Relaxed structures from a DFT study of an adlayer of atomic Si on Ru(10-11)

They can include metastable forms and reference structures, such as a clean host or a free molecule. Learned potentials proposed many of the starting structures, and made any amorphous part.

A slab (Ru56Si18), relaxed in rev-vdW-DF2 with the first 28 atoms held:
74
Lattice="9.7555 0 0 -4.8777 9.4871 0 0 0 22.5" pbc="T T F"
Ru 3.493 0 6
Ru 8.371 1.355 6
Ru 3.493 2.711 6
Ru -1.385 4.066 6
Ru 3.493 5.421 6
Ru -1.385 6.777 6
Ru 3.493 8.132 6
Ru 0.866 0 6.343
Ru 5.743 1.355 6.343
Ru 0.866 2.711 6.343
Ru 5.744 4.066 6.343
Ru 0.866 5.421 6.343
Ru 5.744 6.777 6.343
Ru 0.866 8.132 6.343
Ru 7.241 0 8.058
Ru 2.363 1.355 8.058
Ru 7.241 2.711 8.058
Ru 2.363 4.066 8.058
Ru -2.515 5.421 8.058
Ru 2.363 6.777 8.058
Ru -2.515 8.132 8.058
Ru 4.614 0 8.401
Ru -0.264 1.355 8.401
Ru 4.614 2.711 8.401
Ru -0.264 4.066 8.401
Ru 4.614 5.421 8.401
Ru -0.264 6.777 8.401
Ru 4.614 8.132 8.401
Ru 6.113 1.358 10.106
Ru 1.235 2.707 10.115
Ru 6.113 4.075 10.131
Ru 1.232 5.423 10.108
Ru 6.107 6.781 10.121
Ru 1.235 8.133 10.119
Ru -3.648 9.479 10.118
Ru 3.483 1.362 10.463
Ru 8.345 2.714 10.472
Ru 3.472 4.066 10.477
Ru -1.396 5.423 10.472
Ru 3.478 6.794 10.482
Ru -1.399 8.129 10.463
Ru 3.479 9.477 10.476
Ru 0.161 1.359 12.146
Ru 0.133 4.062 12.148
Ru 0.134 9.479 12.137
Ru 5.011 2.706 12.163
Ru 5.026 5.425 12.171
Ru 0.143 6.787 12.162
Ru 5.024 8.122 12.222
Ru 7.279 1.361 12.576
Ru 2.388 2.71 12.56
Ru 7.274 4.072 12.592
Ru 2.398 5.415 12.583
Ru -2.462 6.778 12.583
Ru 2.378 8.148 12.585
Ru -2.468 9.477 12.573
Si 8.806 0.032 13.922
Si 3.862 1.349 13.949
Si -0.949 2.705 13.965
Si 3.934 4.056 13.97
Si -0.955 5.437 13.966
Si 3.87 6.771 13.993
Si -0.93 8.125 14.053
Si 1.2 4.151 14.341
Si 5.991 0.166 14.37
Si 1.224 1.183 14.39
Si 6.093 2.624 14.361
Si 6.097 5.598 14.388
Si 1.255 6.696 14.418
Si -3.497 8.132 14.472
Si 2.62 2.719 15.67
Si 7.516 4.08 15.654
Si 2.722 8.645 15.736
Si 2.902 6.346 16.229

A slab (Ru56Si18), relaxed in rev-vdW-DF2 with the first 28 atoms held:
74
Lattice="9.7555 0 0 -4.8777 9.4871 0 0 0 22.5" pbc="T T F"
Ru 3.493 0 6
Ru 8.371 1.355 6
Ru 3.493 2.711 6
Ru -1.385 4.066 6
Ru 3.493 5.421 6
Ru -1.385 6.777 6
Ru 3.493 8.132 6
Ru 0.866 0 6.343
Ru 5.743 1.355 6.343
Ru 0.866 2.711 6.343
Ru 5.744 4.066 6.343
Ru 0.866 5.421 6.343
Ru 5.744 6.777 6.343
Ru 0.866 8.132 6.343
Ru 7.241 0 8.058
Ru 2.363 1.355 8.058
Ru 7.241 2.711 8.058
Ru 2.363 4.066 8.058
Ru -2.515 5.421 8.058
Ru 2.363 6.777 8.058
Ru -2.515 8.132 8.058
Ru 4.614 0 8.401
Ru -0.264 1.355 8.401
Ru 4.614 2.711 8.401
Ru -0.264 4.066 8.401
Ru 4.614 5.421 8.401
Ru -0.264 6.777 8.401
Ru 4.614 8.132 8.401
Ru 1.227 0.002 10.117
Ru 6.103 1.353 10.085
Ru 1.234 2.708 10.127
Ru 6.097 4.073 10.092
Ru 1.241 5.418 10.143
Ru 6.101 6.787 10.118
Ru 1.24 8.124 10.124
Ru 8.358 0.007 10.469
Ru 3.481 1.345 10.461
Ru -1.394 2.71 10.468
Ru 3.475 4.077 10.478
Ru -1.398 5.42 10.468
Ru 3.476 6.78 10.492
Ru -1.393 8.128 10.472
Ru 5.006 2.695 12.125
Ru 0.143 1.348 12.222
Ru 0.138 4.068 12.208
Ru 5.012 5.43 12.188
Ru 0.133 6.771 12.186
Ru 5.032 8.146 12.196
Ru 0.126 9.48 12.17
Ru 2.405 0.005 12.539
Ru 7.236 1.347 12.49
Ru 7.237 4.072 12.499
Ru 2.423 2.699 12.58
Ru 2.403 5.409 12.627
Ru -2.482 6.788 12.569
Ru 2.398 8.129 12.587
Si -1.037 2.699 13.883
Si 8.761 0.027 13.994
Si 3.969 4.038 13.99
Si -1.006 5.41 13.967
Si 3.952 6.796 13.991
Si -0.981 8.157 14.026
Si 3.958 1.331 14.053
Si 6.144 2.744 14.321
Si 6.208 0.072 14.404
Si 1.263 3.851 14.392
Si 6.217 5.432 14.396
Si 1.195 6.995 14.387
Si -3.521 8.126 14.447
Si 1.396 1.3 14.459
Si 2.596 5.465 15.626
Si 7.792 2.725 16.044
Si 7.831 0.221 16.271
Si -1.914 5.24 16.259

A slab (Ru56Si19), relaxed in rev-vdW-DF2 with the first 28 atoms held:
75
Lattice="9.7555 0 0 -4.8777 9.4871 0 0 0 22.5" pbc="T T F"
Ru 3.493 0 6
Ru 8.371 1.355 6
Ru 3.493 2.711 6
Ru -1.385 4.066 6
Ru 3.493 5.421 6
Ru -1.385 6.777 6
Ru 3.493 8.132 6
Ru 0.866 0 6.343
Ru 5.743 1.355 6.343
Ru 0.866 2.711 6.343
Ru 5.744 4.066 6.343
Ru 0.866 5.421 6.343
Ru 5.744 6.777 6.343
Ru 0.866 8.132 6.343
Ru 7.241 0 8.058
Ru 2.363 1.355 8.058
Ru 7.241 2.711 8.058
Ru 2.363 4.066 8.058
Ru -2.515 5.421 8.058
Ru 2.363 6.777 8.058
Ru -2.515 8.132 8.058
Ru 4.614 0 8.401
Ru -0.264 1.355 8.401
Ru 4.614 2.711 8.401
Ru -0.264 4.066 8.401
Ru 4.614 5.421 8.401
Ru -0.264 6.777 8.401
Ru 4.614 8.132 8.401
Ru 1.231 0.002 10.127
Ru 6.111 1.358 10.109
Ru 1.228 2.713 10.113
Ru 6.115 4.075 10.127
Ru 1.237 5.418 10.129
Ru 6.106 6.777 10.111
Ru 1.232 8.133 10.109
Ru 8.347 0.001 10.469
Ru 3.472 1.352 10.462
Ru 8.354 2.722 10.477
Ru 3.477 4.075 10.472
Ru -1.402 5.417 10.47
Ru 3.477 6.77 10.477
Ru -1.405 8.14 10.463
Ru 5.025 2.712 12.128
Ru 0.147 6.78 12.13
Ru 5.002 0.002 12.156
Ru 0.138 1.36 12.161
Ru 0.14 4.073 12.183
Ru 5.017 5.415 12.187
Ru 5.015 8.131 12.164
Ru 2.393 0.001 12.584
Ru 7.264 1.355 12.564
Ru 2.411 2.703 12.579
Ru 7.27 4.073 12.605
Ru 2.395 5.414 12.609
Ru -2.467 6.785 12.578
Ru 2.387 8.133 12.562
Si 8.798 0.004 13.945
Si 3.901 1.361 13.987
Si -1.014 2.7 13.988
Si 3.916 4.038 13.981
Si -0.953 5.452 13.975
Si 3.869 6.791 13.988
Si -0.982 8.13 13.984
Si 1.19 9.479 14.335
Si 1.212 1.449 14.375
Si 6.012 2.698 14.395
Si 1.188 3.866 14.387
Si 6.071 5.625 14.387
Si 1.146 6.819 14.394
Si -3.659 8.046 14.375
Si 2.623 0.005 15.714
Si 7.508 4.267 15.704
Si 2.61 5.247 15.69
Si 7.568 1.313 15.843
Si 2.762 8.233 15.852

A slab (Ru56Si19), relaxed in rev-vdW-DF2 with the first 28 atoms held:
75
Lattice="9.7555 0 0 -4.8777 9.4871 0 0 0 22.5" pbc="T T F"
Ru 3.493 0 6
Ru 8.371 1.355 6
Ru 3.493 2.711 6
Ru -1.385 4.066 6
Ru 3.493 5.421 6
Ru -1.385 6.777 6
Ru 3.493 8.132 6
Ru 0.866 0 6.343
Ru 5.743 1.355 6.343
Ru 0.866 2.711 6.343
Ru 5.744 4.066 6.343
Ru 0.866 5.421 6.343
Ru 5.744 6.777 6.343
Ru 0.866 8.132 6.343
Ru 7.241 0 8.058
Ru 2.363 1.355 8.058
Ru 7.241 2.711 8.058
Ru 2.363 4.066 8.058
Ru -2.515 5.421 8.058
Ru 2.363 6.777 8.058
Ru -2.515 8.132 8.058
Ru 4.614 0 8.401
Ru -0.264 1.355 8.401
Ru 4.614 2.711 8.401
Ru -0.264 4.066 8.401
Ru 4.614 5.421 8.401
Ru -0.264 6.777 8.401
Ru 4.614 8.132 8.401
Ru 1.22 0.004 10.083
Ru 6.115 1.357 10.138
Ru 1.231 2.718 10.12
Ru 6.109 4.06 10.121
Ru 1.239 5.424 10.135
Ru 6.096 6.773 10.083
Ru 1.239 8.133 10.128
Ru 8.354 0.02 10.475
Ru 3.478 1.348 10.464
Ru 8.357 2.712 10.488
Ru 3.48 4.067 10.487
Ru -1.397 5.428 10.465
Ru 3.474 6.76 10.474
Ru -1.39 8.133 10.465
Ru 5.019 8.132 12.107
Ru 5.016 0.005 12.208
Ru 0.136 1.361 12.188
Ru 5.025 2.693 12.179
Ru 0.147 4.082 12.179
Ru 5.013 5.415 12.184
Ru 0.138 6.771 12.209
Ru 2.361 0.004 12.494
Ru -2.516 6.77 12.491
Ru 7.281 1.343 12.599
Ru 2.403 2.714 12.593
Ru 7.281 4.061 12.596
Ru 2.401 5.43 12.594
Ru 2.435 8.13 12.604
Si -1.056 8.131 13.881
Si 3.88 1.331 13.981
Si -0.963 2.706 13.985
Si 3.912 4.072 13.984
Si -0.998 5.445 13.984
Si 3.983 6.783 14.005
Si 3.982 9.479 14.008
Si -3.616 8.126 14.321
Si 1.359 1.3 14.413
Si 6.08 2.932 14.395
Si 1.208 3.854 14.396
Si 6.232 5.487 14.414
Si 1.259 6.917 14.396
Si 1.26 9.355 14.399
Si 7.475 1.418 15.681
Si 2.596 5.371 15.681
Si -1.967 8.135 16.048
Si 2.992 1.145 16.281
Si -1.891 5.638 16.283

A slab (Ru56Si19), relaxed in rev-vdW-DF2 with the first 28 atoms held:
75
Lattice="9.7555 0 0 -4.8777 9.4871 0 0 0 22.5" pbc="T T F"
Ru 3.493 0 6
Ru 8.371 1.355 6
Ru 3.493 2.711 6
Ru -1.385 4.066 6
Ru 3.493 5.421 6
Ru -1.385 6.777 6
Ru 3.493 8.132 6
Ru 0.866 0 6.343
Ru 5.743 1.355 6.343
Ru 0.866 2.711 6.343
Ru 5.744 4.066 6.343
Ru 0.866 5.421 6.343
Ru 5.744 6.777 6.343
Ru 0.866 8.132 6.343
Ru 7.241 0 8.058
Ru 2.363 1.355 8.058
Ru 7.241 2.711 8.058
Ru 2.363 4.066 8.058
Ru -2.515 5.421 8.058
Ru 2.363 6.777 8.058
Ru -2.515 8.132 8.058
Ru 4.614 0 8.401
Ru -0.264 1.355 8.401
Ru 4.614 2.711 8.401
Ru -0.264 4.066 8.401
Ru 4.614 5.421 8.401
Ru -0.264 6.777 8.401
Ru 4.614 8.132 8.401
Ru 1.222 2.707 10.086
Ru 6.111 4.069 10.107
Ru 1.235 5.428 10.104
Ru 6.102 6.774 10.119
Ru 1.245 8.134 10.142
Ru -3.668 9.482 10.097
Ru 6.121 1.358 10.153
Ru 3.492 1.35 10.472
Ru 8.355 2.717 10.464
Ru 3.481 4.056 10.455
Ru -1.391 5.438 10.462
Ru 3.475 6.77 10.483
Ru -1.39 8.136 10.473
Ru 3.46 9.481 10.506
Ru 0.136 4.074 12.139
Ru 0.128 1.364 12.15
Ru 5.019 2.721 12.219
Ru 5.024 5.411 12.171
Ru 0.133 6.773 12.195
Ru 5.014 8.115 12.192
Ru 0.14 9.482 12.22
Ru 2.362 2.709 12.498
Ru 7.284 4.073 12.505
Ru 2.386 5.408 12.538
Ru -2.516 9.476 12.504
Ru -2.481 6.77 12.583
Ru 2.406 8.121 12.626
Ru 7.293 1.375 12.667
Si 3.866 1.356 13.879
Si -0.912 2.785 13.988
Si 3.82 4.051 13.989
Si -1.003 5.397 14.022
Si 3.93 6.716 13.972
Si -1.002 8.14 13.982
Si 3.984 9.485 14.025
Si 1.305 1.318 14.328
Si 6.118 3.103 14.399
Si 1.32 3.94 14.406
Si 6.19 5.547 14.443
Si 1.182 6.447 14.387
Si -3.535 8.178 14.406
Si 1.28 9.469 14.412
Si 7.476 1.65 15.683
Si 2.615 7.796 15.714
Si 2.973 1.351 16.05
Si 2.938 3.857 16.291
Si -1.906 8.325 16.273

A slab (Ru56Si19), relaxed in rev-vdW-DF2 with the first 28 atoms held:
75
Lattice="9.7555 0 0 -4.8777 9.4871 0 0 0 22.5" pbc="T T F"
Ru 3.493 0 6
Ru 8.371 1.355 6
Ru 3.493 2.711 6
Ru -1.385 4.066 6
Ru 3.493 5.421 6
Ru -1.385 6.777 6
Ru 3.493 8.132 6
Ru 0.866 0 6.343
Ru 5.743 1.355 6.343
Ru 0.866 2.711 6.343
Ru 5.744 4.066 6.343
Ru 0.866 5.421 6.343
Ru 5.744 6.777 6.343
Ru 0.866 8.132 6.343
Ru 7.241 0 8.058
Ru 2.363 1.355 8.058
Ru 7.241 2.711 8.058
Ru 2.363 4.066 8.058
Ru -2.515 5.421 8.058
Ru 2.363 6.777 8.058
Ru -2.515 8.132 8.058
Ru 4.614 0 8.401
Ru -0.264 1.355 8.401
Ru 4.614 2.711 8.401
Ru -0.264 4.066 8.401
Ru 4.614 5.421 8.401
Ru -0.264 6.777 8.401
Ru 4.614 8.132 8.401
Ru 1.239 0.001 10.128
Ru 6.097 1.359 10.083
Ru 1.237 2.712 10.137
Ru 6.109 4.073 10.12
Ru 1.232 5.415 10.121
Ru 6.116 6.779 10.135
Ru 1.218 8.128 10.083
Ru 8.366 0.001 10.466
Ru 3.476 1.375 10.475
Ru 8.355 2.702 10.464
Ru 3.479 4.067 10.488
Ru -1.398 5.422 10.487
Ru 3.481 6.783 10.465
Ru -1.404 8.115 10.475
Ru 5.02 0 12.108
Ru 0.138 1.359 12.208
Ru 5.014 2.716 12.188
Ru 0.148 4.048 12.179
Ru 5.025 5.437 12.179
Ru 0.135 6.77 12.184
Ru 5.016 8.125 12.209
Ru 7.239 1.359 12.494
Ru 2.362 8.124 12.492
Ru 2.403 2.698 12.599
Ru 7.28 4.069 12.593
Ru 2.403 5.416 12.596
Ru -2.477 6.785 12.594
Ru -2.443 9.485 12.605
Si 3.822 9.485 13.882
Si 3.982 1.347 14.008
Si -0.998 2.686 13.981
Si 3.915 4.061 13.985
Si -0.965 5.427 13.983
Si 3.88 6.799 13.983
Si -0.895 8.137 14.006
Si 1.263 9.481 14.322
Si 1.26 1.223 14.399
Si 6.237 2.655 14.413
Si 1.203 4.286 14.395
Si 6.085 5.209 14.396
Si 1.355 6.842 14.414
Si -3.619 8.271 14.396
Si 2.597 2.773 15.681
Si -2.281 6.725 15.681
Si 7.789 0.003 16.049
Si 7.868 2.499 16.281
Si 2.988 6.992 16.281

A slab (Ru56Si19), relaxed in rev-vdW-DF2 with the first 28 atoms held:
75
Lattice="9.7555 0 0 -4.8777 9.4871 0 0 0 22.5" pbc="T T F"
Ru 3.493 0 6
Ru 8.371 1.355 6
Ru 3.493 2.711 6
Ru -1.385 4.066 6
Ru 3.493 5.421 6
Ru -1.385 6.777 6
Ru 3.493 8.132 6
Ru 0.866 0 6.343
Ru 5.743 1.355 6.343
Ru 0.866 2.711 6.343
Ru 5.744 4.066 6.343
Ru 0.866 5.421 6.343
Ru 5.744 6.777 6.343
Ru 0.866 8.132 6.343
Ru 7.241 0 8.058
Ru 2.363 1.355 8.058
Ru 7.241 2.711 8.058
Ru 2.363 4.066 8.058
Ru -2.515 5.421 8.058
Ru 2.363 6.777 8.058
Ru -2.515 8.132 8.058
Ru 4.614 0 8.401
Ru -0.264 1.355 8.401
Ru 4.614 2.711 8.401
Ru -0.264 4.066 8.401
Ru 4.614 5.421 8.401
Ru -0.264 6.777 8.401
Ru 4.614 8.132 8.401
Ru 1.218 0.002 10.094
Ru 6.117 1.359 10.114
Ru 1.222 2.712 10.105
Ru 6.116 4.066 10.132
Ru 1.227 5.422 10.111
Ru 6.112 6.777 10.113
Ru 1.234 8.128 10.126
Ru 3.484 1.353 10.459
Ru -1.396 2.727 10.481
Ru 3.475 4.053 10.463
Ru -1.399 5.421 10.481
Ru 3.485 6.779 10.474
Ru -1.4 8.136 10.47
Ru 3.482 9.481 10.482
Ru 5.017 0.003 12.198
Ru 0.154 1.356 12.177
Ru 5.005 2.716 12.183
Ru 0.147 4.063 12.2
Ru 5.018 5.409 12.156
Ru 0.144 6.782 12.185
Ru 5.012 8.13 12.197
Ru 2.377 0 12.518
Ru 2.389 2.728 12.533
Ru 2.406 5.424 12.549
Ru 7.285 1.364 12.56
Ru 7.263 4.051 12.588
Ru -2.486 6.759 12.573
Ru 2.378 8.124 12.559
Si 3.835 1.347 13.92
Si -0.98 8.149 13.928
Si 3.881 9.484 13.942
Si -0.914 2.703 13.997
Si 3.929 4.074 14.038
Si -0.977 5.407 13.962
Si 3.9 6.786 13.959
Si 6.135 0.179 14.389
Si 1.358 1.389 14.388
Si 6.102 2.637 14.398
Si 1.379 4.001 14.449
Si 6.041 5.606 14.414
Si 1.235 6.511 14.41
Si -3.496 8.134 14.368
Si 7.526 4.121 15.672
Si 2.615 8.122 15.662
Si 3.543 1.239 16.302
Si -1.288 8.319 16.304
Si -3.568 9.447 16.397

A slab (Ru56Si21), relaxed in rev-vdW-DF2 with the first 28 atoms held:
77
Lattice="9.7555 0 0 -4.8777 9.4871 0 0 0 22.5" pbc="T T F"
Ru 3.493 0 6
Ru 8.371 1.355 6
Ru 3.493 2.711 6
Ru -1.385 4.066 6
Ru 3.493 5.421 6
Ru -1.385 6.777 6
Ru 3.493 8.132 6
Ru 0.866 0 6.343
Ru 5.743 1.355 6.343
Ru 0.866 2.711 6.343
Ru 5.744 4.066 6.343
Ru 0.866 5.421 6.343
Ru 5.744 6.777 6.343
Ru 0.866 8.132 6.343
Ru 7.241 0 8.058
Ru 2.363 1.355 8.058
Ru 7.241 2.711 8.058
Ru 2.363 4.066 8.058
Ru -2.515 5.421 8.058
Ru 2.363 6.777 8.058
Ru -2.515 8.132 8.058
Ru 4.614 0 8.401
Ru -0.264 1.355 8.401
Ru 4.614 2.711 8.401
Ru -0.264 4.066 8.401
Ru 4.614 5.421 8.401
Ru -0.264 6.777 8.401
Ru 4.614 8.132 8.401
Ru 1.23 -0.001 10.114
Ru 6.108 1.355 10.113
Ru 1.23 2.71 10.113
Ru 6.108 4.066 10.113
Ru 1.23 5.421 10.113
Ru 6.108 6.776 10.113
Ru 1.23 8.131 10.114
Ru 8.356 0.001 10.47
Ru 3.478 1.356 10.47
Ru 8.356 2.712 10.47
Ru 3.478 4.067 10.47
Ru -1.399 5.423 10.47
Ru 3.478 6.778 10.47
Ru -1.4 8.133 10.47
Ru 4.998 0 12.206
Ru 0.12 1.356 12.205
Ru 4.998 2.711 12.205
Ru 0.12 4.066 12.205
Ru 4.998 5.422 12.204
Ru 0.12 6.777 12.206
Ru 4.998 8.132 12.207
Ru 7.251 1.354 12.549
Ru 2.373 2.709 12.548
Ru 7.25 4.065 12.548
Ru 2.374 5.42 12.549
Ru -2.504 6.776 12.548
Ru 2.374 8.131 12.549
Ru 2.374 -0.001 12.55
Si 8.786 0.003 13.972
Si 3.909 1.358 13.972
Si -0.97 2.713 13.971
Si 3.909 4.068 13.97
Si -0.969 5.423 13.971
Si 3.909 6.778 13.973
Si -0.968 8.133 13.972
Si 1.376 1.351 14.371
Si 6.254 2.706 14.371
Si 1.377 4.06 14.371
Si 6.253 5.417 14.37
Si 1.377 6.771 14.371
Si -3.5 8.126 14.373
Si 1.377 9.483 14.372
Si 7.843 0.002 16.209
Si 2.965 1.359 16.207
Si 7.843 2.713 16.205
Si 2.967 4.066 16.203
Si -1.913 5.42 16.204
Si 2.964 6.774 16.208
Si -1.91 8.131 16.209
